Computed properties of ScPtAg2 (P4/mmm)

This crystal was derived from ScPtPd2 (P4/mmm; itself a constructed crystal) by replacing Pd by Ag.

We optimised the atoms and lattice with plane-wave r2SCAN in our DFT code, keeping the symmetry. For comparison we relaxed it with the hybrid HSE06 (our DFT code), PBEsol (our DFT code) and the machine-learned potential SevenNet-0.

Computing times, on virtual CPUs of a shared AMD EPYC server
Method | k-points | One run
r2SCAN (our DFT code) | 10×10×10 | 43 s on 1 CPU
r2SCAN (VASP) | 10×10×10 | not given
PBEsol (our DFT code) | 10×10×10 | 30 s on 1 CPU
r2SCAN+SOC (VASP) | 10×10×10 | not given
r2SCAN (our DFT code, second run) | 10×10×10 | 34 s on 1 CPU
r2SCAN-L (VASP) | 10×10×10 | not given
MN12-SX (VASP) | 8×8×8 | not given
HSE06 (our DFT code) | 8×8×8 | 70 s on 4 CPUs
RPA@PBEsol (VASP) | n/a | not given
SevenNet-0 | n/a | under 1 s on 1 CPU
One run is the wall time to compute the 4-atom cell from scratch, at fixed geometry with those k-points, plus any analysis of its bands, orbitals and charges, which differs between methods. MN12-SX (VASP) takes its exact exchange from every second k-point along each axis. The RPA's time for a cell covers about twenty starts of its program, on the primitive cell and several k-meshes, which count as one run.

The Fermi velocity is from interpolated bands, which at times puts it 10 to 20% too low. HSE06 tends to make a metal's bands too wide and its moments too large, so a GGA is often nearer to measurement. The density of states is a broadened average over interpolated bands, and can be 20% or more from the value at the Fermi level itself.

The crystal is tetragonal, P4/mmm (No. 123), with a = 3.914 Å, c = 4.547 Å. Its sites are Sc 1a (0, 0, 0); Ag 2e (0, 1/2, 1/2); Pt 1c (1/2, 1/2, 0).

Formation energy (eV/atom): r2SCAN gives −0.480, HSE06 gives −0.497, PBEsol gives −0.462, SevenNet-0 gives −0.562
Volume per atom (Å³): r2SCAN gives 17.42, HSE06 gives 17.63, PBEsol gives 16.90, SevenNet-0 gives 17.64
Bulk modulus (GPa): r2SCAN gives 124, HSE06 gives 115, PBEsol gives 135, SevenNet-0 gives 108
Density of states at E_F (states/eV per atom): r2SCAN gives 0.61, HSE06 gives 0.48, PBEsol gives 0.66
Shear modulus (GPa): r2SCAN gives 26, HSE06 gives 23, PBEsol gives 28, SevenNet-0 gives 26
Debye temperature from elasticity (K): r2SCAN gives 202, HSE06 gives 191, PBEsol gives 208, SevenNet-0 gives 202
Highest phonon at Γ (cm⁻¹): HSE06 gives 197, PBEsol gives 211, SevenNet-0 gives 184
Mean Fermi velocity (10⁵ m/s): r2SCAN gives 4.9, HSE06 gives 6.1, PBEsol gives 4.4

It has no band gap in r2SCAN. It has none in MN12-SX or HSE06 either.

At 0 K, PBEsol finds no imaginary vibration at the zone centre, though SevenNet-0 finds a vibration that is very soft or unstable. The RPA's numerical error is about 5 meV per atom in a crystal with a clear gap and 15 in one without (40 in a magnetic metal), or at times three times that, so it doesn't resolve smaller differences. In RPA@PBEsol (VASP), at the r2SCAN geometry and so with some strain energy, this crystal's formation energy from the elements is −0.453 eV/atom.